Relaxed crystal structures

KZnAs (P-6m2), relaxed in PBE:
{"group": "P-6m2", "cell": {"a": 4.253, "c": 5.259}, "sites": [["K", "1a", 0, 0, 0], ["Zn", "1d", "1/3", "2/3", 0.5], ["As", "1f", "2/3", "1/3", 0.5]]}

PrZn3As3 (P63/mmc), relaxed in PBE:
{"group": "P6_3/mmc", "cell": {"a": 4.206, "c": 20.805}, "sites": [["Pr", "2a", 0, 0, 0], ["Zn", "4f", "1/3", "2/3", 0.1287], ["Zn", "2d", "1/3", "2/3", 0.75], ["As", "4f", "1/3", "2/3", 0.5877], ["As", "2c", "1/3", "2/3", 0.25]]}
